Relaxed structures from a DFT study of the bcc W(110) / 4 atomic planes of bcc Ta(110) / hcp Ru(0001) junction

They can include metastable forms and reference structures, such as a clean host or a free molecule. Learned potentials proposed many of the starting structures, and made any amorphous part.

The stack (Ru30Ta20W25), relaxed in r2SCAN under constraints:
75
Lattice="5.3438 0 0 -1.4164 6.8944 0 0 0 43" pbc="T T F"
W 1.462 0.689 6.5
W 4.384 2.068 6.5
W 1.964 3.447 6.5
W -0.457 4.826 6.5
W 2.466 6.205 6.5
W 0 0 8.707
W 2.923 1.379 8.707
W 0.502 2.758 8.707
W 3.425 4.137 8.707
W 1.004 5.516 8.707
W 1.462 0.689 10.917
W 4.385 2.068 10.918
W 1.964 3.447 10.917
W -0.457 4.826 10.918
W 2.466 6.205 10.918
W 0 -0.001 13.12
W 2.923 1.378 13.119
W 0.502 2.757 13.119
W 3.425 4.136 13.12
W 1.004 5.515 13.119
W 1.462 0.689 15.306
W 4.385 2.068 15.306
W 1.964 3.447 15.305
W -0.457 4.825 15.305
W 2.466 6.205 15.306
Ta 2.923 1.378 17.58
Ta 0.502 2.757 17.578
Ta 3.426 4.135 17.577
Ta 1.005 5.516 17.58
Ta -1.416 6.893 17.578
Ta 1.461 0.689 19.978
Ta 4.377 2.071 19.976
Ta 1.96 3.449 19.969
Ta -0.454 4.826 19.976
Ta 2.471 6.202 19.977
Ta 0.482 2.753 22.337
Ta 0.014 0.002 22.357
Ta 2.917 1.38 22.367
Ta 3.43 4.145 22.355
Ta 1.005 5.506 22.364
Ta 4.303 2.04 24.729
Ta 1.523 0.732 24.766
Ta 1.911 3.453 24.775
Ta -0.429 4.836 24.77
Ta 2.507 6.146 24.758
Ru -0.153 2.458 27.037
Ru 1.029 0.064 27.133
Ru 3.746 0.207 27.089
Ru 2.457 2.38 27.094
Ru 3.685 4.669 27.062
Ru 1.078 4.769 27.086
Ru 5.109 0.893 29.25
Ru 1.1 3.191 29.245
Ru 3.767 3.172 29.234
Ru 2.395 5.489 29.245
Ru 2.427 0.877 29.268
Ru -0.285 5.464 29.25
Ru 1.11 0.117 31.394
Ru 3.783 0.122 31.389
Ru -0.241 2.425 31.381
Ru 2.428 2.419 31.381
Ru 1.063 4.717 31.382
Ru 3.73 4.716 31.381
Ru 2.445 0.883 33.532
Ru 5.117 0.883 33.532
Ru 1.083 3.181 33.532
Ru 3.754 3.181 33.532
Ru -0.28 5.479 33.532
Ru 2.392 5.479 33.532
Ru 1.113 0.119 35.681
Ru 3.785 0.119 35.681
Ru -0.249 2.417 35.681
Ru 2.423 2.417 35.681
Ru 1.06 4.716 35.681
Ru 3.732 4.716 35.681

The stack (Ru30Ta20W25), relaxed in r2SCAN under constraints:
75
Lattice="5.3438 0 0 -1.4164 6.8944 0 0 0 43" pbc="T T F"
W 1.462 0.689 6.5
W 4.384 2.068 6.5
W 1.964 3.447 6.5
W -0.457 4.826 6.5
W 2.466 6.205 6.5
W 0 0 8.707
W 2.923 1.379 8.707
W 0.502 2.758 8.707
W 3.425 4.137 8.707
W 1.004 5.516 8.707
W 1.461 0.69 10.917
W 4.384 2.068 10.918
W 1.964 3.447 10.918
W -0.457 4.826 10.918
W 2.466 6.205 10.918
W 0 0 13.119
W 2.923 1.379 13.119
W 0.502 2.758 13.119
W 3.425 4.137 13.12
W 1.004 5.516 13.119
W 1.461 0.69 15.306
W 4.384 2.068 15.305
W 1.963 3.448 15.306
W -0.457 4.826 15.306
W 2.465 6.205 15.306
Ta 5.343 0.001 17.579
Ta 2.923 1.378 17.578
Ta 0.501 2.759 17.58
Ta 3.425 4.137 17.578
Ta 1.004 5.516 17.581
Ta 1.457 0.691 19.972
Ta 4.384 2.069 19.977
Ta 1.967 3.445 19.974
Ta -0.455 4.824 19.976
Ta 2.461 6.207 19.977
Ta 3.44 4.139 22.348
Ta 3.907 6.889 22.342
Ta 2.925 1.389 22.36
Ta 0.498 2.748 22.363
Ta 1.004 5.518 22.365
Ta 2.391 6.167 24.739
Ta 1.403 0.708 24.767
Ta 4.389 2.074 24.773
Ta 2.005 3.403 24.766
Ta -0.378 4.862 24.754
Ru 3.065 1.987 27.071
Ru 0.46 2.087 27.078
Ru 4.304 4.282 27.098
Ru 1.693 4.41 27.089
Ru 0.42 6.593 27.089
Ru 3.126 6.693 27.076
Ru 0.475 0.513 29.246
Ru 3.136 0.498 29.237
Ru 1.768 2.816 29.244
Ru 4.434 2.794 29.24
Ru 0.377 5.094 29.267
Ru 3.064 5.11 29.25
Ru 0.435 2.043 31.379
Ru 3.103 2.042 31.379
Ru 1.737 4.341 31.386
Ru 4.409 4.336 31.391
Ru 0.384 6.637 31.382
Ru 3.058 6.644 31.385
Ru 0.454 0.506 33.531
Ru 3.126 0.506 33.531
Ru 1.764 2.804 33.531
Ru 4.435 2.804 33.531
Ru 0.401 5.102 33.531
Ru 3.073 5.102 33.531
Ru 0.432 2.041 35.68
Ru 3.103 2.041 35.68
Ru 1.741 4.339 35.68
Ru 4.413 4.339 35.68
Ru 0.378 6.637 35.68
Ru 3.05 6.637 35.68

The stack (Ru30Ta20W25), relaxed in r2SCAN under constraints:
75
Lattice="5.3438 0 0 -1.4164 6.8944 0 0 0 43" pbc="T T F"
W 1.462 0.689 6.5
W 4.384 2.068 6.5
W 1.964 3.447 6.5
W -0.457 4.826 6.5
W 2.466 6.205 6.5
W 0 0 8.707
W 2.923 1.379 8.707
W 0.502 2.758 8.707
W 3.425 4.137 8.707
W 1.004 5.516 8.707
W 1.461 0.69 10.917
W 4.384 2.069 10.917
W 1.963 3.448 10.917
W -0.458 4.827 10.917
W 2.466 6.205 10.917
W 2.923 1.378 13.118
W 0.502 2.757 13.119
W 3.425 4.136 13.119
W 1.004 5.515 13.118
W -1.416 6.894 13.119
W 1.461 0.689 15.305
W 4.384 2.068 15.305
W 1.963 3.447 15.304
W -0.457 4.826 15.304
W 2.465 6.206 15.305
Ta 5.343 0.001 17.576
Ta 2.921 1.38 17.578
Ta 0.5 2.759 17.576
Ta 3.424 4.137 17.575
Ta 1.003 5.518 17.578
Ta 1.461 0.689 19.976
Ta 4.377 2.071 19.975
Ta 1.959 3.45 19.968
Ta -0.456 4.827 19.975
Ta 2.47 6.203 19.975
Ta 0.481 2.753 22.338
Ta 0.013 0.002 22.355
Ta 2.916 1.381 22.366
Ta 3.428 4.145 22.355
Ta 1.003 5.506 22.363
Ta 4.302 2.039 24.73
Ta 1.525 0.732 24.764
Ta 1.909 3.455 24.775
Ta -0.433 4.835 24.771
Ta 2.507 6.148 24.76
Ru -0.175 2.472 27.041
Ru 1.002 0.074 27.127
Ru 3.722 0.217 27.089
Ru 2.437 2.391 27.094
Ru 3.666 4.678 27.063
Ru 1.058 4.78 27.085
Ru 5.088 0.903 29.249
Ru 1.08 3.202 29.244
Ru 3.746 3.183 29.233
Ru -0.305 5.476 29.248
Ru 2.374 5.501 29.244
Ru 2.405 0.888 29.268
Ru 1.089 0.128 31.391
Ru 3.762 0.134 31.387
Ru -0.263 2.436 31.38
Ru 2.407 2.431 31.379
Ru 1.042 4.729 31.38
Ru 3.709 4.728 31.379
Ru 2.424 0.894 33.529
Ru 5.096 0.894 33.529
Ru 1.061 3.192 33.529
Ru 3.733 3.192 33.529
Ru -0.302 5.49 33.529
Ru 2.37 5.49 33.529
Ru 1.092 0.131 35.678
Ru 3.764 0.131 35.678
Ru -0.271 2.429 35.678
Ru 2.401 2.429 35.678
Ru 1.038 4.727 35.678
Ru 3.71 4.727 35.678

The stack (Ru30Ta20W25), relaxed in r2SCAN under constraints:
75
Lattice="5.3438 0 0 -1.4164 6.8944 0 0 0 43" pbc="T T F"
W 1.462 0.689 6.5
W 4.384 2.068 6.5
W 1.964 3.447 6.5
W -0.457 4.826 6.5
W 2.466 6.205 6.5
W 0 0 8.707
W 2.923 1.379 8.707
W 0.502 2.758 8.707
W 3.425 4.137 8.707
W 1.004 5.516 8.707
W 1.461 0.69 10.918
W 4.384 2.069 10.918
W 1.964 3.447 10.918
W -0.457 4.827 10.918
W 2.466 6.205 10.918
W 0 0 13.12
W 2.923 1.379 13.119
W 0.502 2.758 13.119
W 3.425 4.137 13.12
W 1.005 5.516 13.119
W 1.462 0.689 15.305
W 4.385 2.068 15.306
W 1.964 3.447 15.306
W -0.456 4.825 15.306
W 2.467 6.205 15.306
Ta 0 0.001 17.577
Ta 2.923 1.379 17.578
Ta 0.502 2.758 17.58
Ta 3.425 4.138 17.578
Ta 1.004 5.515 17.581
Ta 1.465 0.688 19.969
Ta 4.391 2.066 19.975
Ta 1.965 3.448 19.977
Ta -0.461 4.829 19.978
Ta 2.464 6.205 19.977
Ta 2.941 1.385 22.336
Ta 0.51 2.757 22.366
Ta 3.412 4.135 22.36
Ta 1.006 5.527 22.37
Ta 3.921 6.885 22.358
Ta 4.469 2.099 24.723
Ta 1.512 0.684 24.775
Ta 1.907 3.405 24.772
Ta -0.495 4.884 24.762
Ta 2.442 6.2 24.774
Ru 3.569 1.672 26.993
Ru 3.679 6.368 27.041
Ru 0.966 1.759 27.07
Ru -0.311 3.922 27.062
Ru 2.418 4.08 27.116
Ru 0.94 6.253 27.065
Ru 2.308 0.935 29.248
Ru 5.004 0.967 29.242
Ru 3.657 3.242 29.256
Ru 1.013 3.263 29.282
Ru -0.381 5.537 29.254
Ru 2.292 5.576 29.26
Ru 1.008 0.19 31.42
Ru 3.679 0.195 31.43
Ru -0.353 2.489 31.439
Ru 2.322 2.489 31.431
Ru 0.959 4.791 31.43
Ru 3.632 4.787 31.435
Ru 2.34 0.954 33.555
Ru 5.012 0.954 33.555
Ru 0.977 3.252 33.555
Ru 3.649 3.252 33.555
Ru -0.385 5.55 33.555
Ru 2.287 5.55 33.555
Ru 1.008 0.191 35.704
Ru 3.68 0.191 35.704
Ru -0.354 2.489 35.704
Ru 2.317 2.489 35.704
Ru 0.955 4.787 35.704
Ru 3.627 4.787 35.704

One of the parted halves (W25), relaxed in r2SCAN with the first 10 atoms held:
25
Lattice="5.3438 0 0 -1.4164 6.8944 0 0 0 43" pbc="T T F"
W 1.462 0.689 6.5
W 4.384 2.068 6.5
W 1.964 3.447 6.5
W -0.457 4.826 6.5
W 2.466 6.205 6.5
W 0 0 8.707
W 2.923 1.379 8.707
W 0.502 2.758 8.707
W 3.425 4.137 8.707
W 1.004 5.516 8.707
W 1.461 0.689 10.916
W 4.384 2.069 10.916
W 1.964 3.447 10.916
W -0.457 4.826 10.916
W 2.466 6.205 10.916
W 0 0 13.133
W 2.923 1.379 13.133
W 0.502 2.758 13.133
W 3.425 4.137 13.133
W 1.005 5.516 13.133
W 1.462 0.69 15.246
W 4.384 2.069 15.246
W 1.962 3.447 15.246
W -0.457 4.826 15.246
W 2.465 6.205 15.246

One of the parted halves (Ru30Ta20), relaxed in r2SCAN with the first 12 atoms held:
50
Lattice="5.3438 0 0 -1.4164 6.8944 0 0 0 43" pbc="T T F"
Ru 2.424 0.894 33.529
Ru 5.096 0.894 33.529
Ru 1.061 3.192 33.529
Ru 3.733 3.192 33.529
Ru -0.302 5.49 33.529
Ru 2.37 5.49 33.529
Ru 1.092 0.131 35.678
Ru 3.764 0.131 35.678
Ru -0.271 2.429 35.678
Ru 2.401 2.429 35.678
Ru 1.038 4.727 35.678
Ru 3.71 4.727 35.678
Ta 2.945 1.362 17.661
Ta 0.528 2.742 17.658
Ta 3.449 4.119 17.658
Ta 1.027 5.502 17.663
Ta -1.395 6.879 17.656
Ta 1.484 0.673 19.983
Ta 4.405 2.055 19.981
Ta 1.984 3.433 19.976
Ta -0.433 4.81 19.981
Ta 2.493 6.188 19.981
Ta 0.509 2.736 22.333
Ta 3.454 4.13 22.346
Ta -1.381 6.881 22.347
Ta 2.944 1.365 22.358
Ta 1.028 5.492 22.354
Ta 4.33 2.023 24.731
Ta 1.552 0.712 24.76
Ta 1.933 3.442 24.771
Ta -0.413 4.818 24.765
Ta 2.533 6.137 24.759
Ru 0.997 0.076 27.121
Ru 3.719 0.213 27.089
Ru 2.438 2.391 27.092
Ru -0.178 2.473 27.053
Ru 3.669 4.676 27.062
Ru 1.061 4.779 27.079
Ru 5.087 0.904 29.246
Ru 1.081 3.202 29.244
Ru 3.745 3.183 29.232
Ru -0.306 5.476 29.245
Ru 2.373 5.501 29.242
Ru 2.401 0.887 29.265
Ru 1.088 0.128 31.392
Ru 3.761 0.134 31.386
Ru -0.263 2.437 31.38
Ru 2.407 2.43 31.379
Ru 1.042 4.729 31.378
Ru 3.709 4.728 31.378

One of the parted halves (Ta20W25), relaxed in r2SCAN with the first 10 atoms held:
45
Lattice="5.3438 0 0 -1.4164 6.8944 0 0 0 43" pbc="T T F"
W 1.462 0.689 6.5
W 4.384 2.068 6.5
W 1.964 3.447 6.5
W -0.457 4.826 6.5
W 2.466 6.205 6.5
W 0 0 8.707
W 2.923 1.379 8.707
W 0.502 2.758 8.707
W 3.425 4.137 8.707
W 1.004 5.516 8.707
W 1.461 0.69 10.917
W 4.384 2.069 10.917
W 1.964 3.447 10.917
W -0.457 4.826 10.917
W 2.466 6.205 10.917
W 0 0 13.116
W 2.923 1.379 13.116
W 0.502 2.758 13.116
W 3.425 4.137 13.116
W 1.004 5.516 13.117
W 1.461 0.69 15.304
W 4.384 2.069 15.304
W 1.963 3.448 15.304
W -0.457 4.827 15.304
W 2.466 6.206 15.304
Ta 0 0 17.577
Ta 2.923 1.379 17.577
Ta 0.502 2.758 17.577
Ta 3.425 4.137 17.577
Ta 1.004 5.516 17.577
Ta 1.463 0.689 19.981
Ta 4.385 2.068 19.981
Ta 1.963 3.447 19.981
Ta -0.457 4.826 19.98
Ta 2.468 6.204 19.98
Ta 2.924 1.378 22.359
Ta 0.503 2.757 22.359
Ta 3.426 4.135 22.359
Ta 1.005 5.515 22.358
Ta -1.415 6.893 22.359
Ta 1.463 0.69 24.678
Ta 4.385 2.068 24.678
Ta 1.963 3.446 24.678
Ta -0.457 4.826 24.677
Ta 2.467 6.205 24.677

One of the parted halves (Ru30), relaxed in r2SCAN with the first 12 atoms held:
30
Lattice="5.3438 0 0 -1.4164 6.8944 0 0 0 43" pbc="T T F"
Ru 2.424 0.894 33.529
Ru 5.096 0.894 33.529
Ru 1.061 3.192 33.529
Ru 3.733 3.192 33.529
Ru -0.302 5.49 33.529
Ru 2.37 5.49 33.529
Ru 1.092 0.131 35.678
Ru 3.764 0.131 35.678
Ru -0.271 2.429 35.678
Ru 2.401 2.429 35.678
Ru 1.038 4.727 35.678
Ru 3.71 4.727 35.678
Ru 1.088 0.134 27.143
Ru 3.759 0.135 27.144
Ru -0.275 2.432 27.143
Ru 2.397 2.433 27.143
Ru 1.035 4.731 27.143
Ru 3.705 4.731 27.144
Ru 2.423 0.895 29.217
Ru 5.095 0.895 29.218
Ru 1.06 3.193 29.218
Ru 3.732 3.193 29.217
Ru -0.303 5.491 29.218
Ru 2.369 5.491 29.217
Ru 1.093 0.134 31.381
Ru 3.765 0.135 31.381
Ru -0.27 2.433 31.382
Ru 2.402 2.433 31.381
Ru 1.039 4.731 31.381
Ru 3.711 4.731 31.382
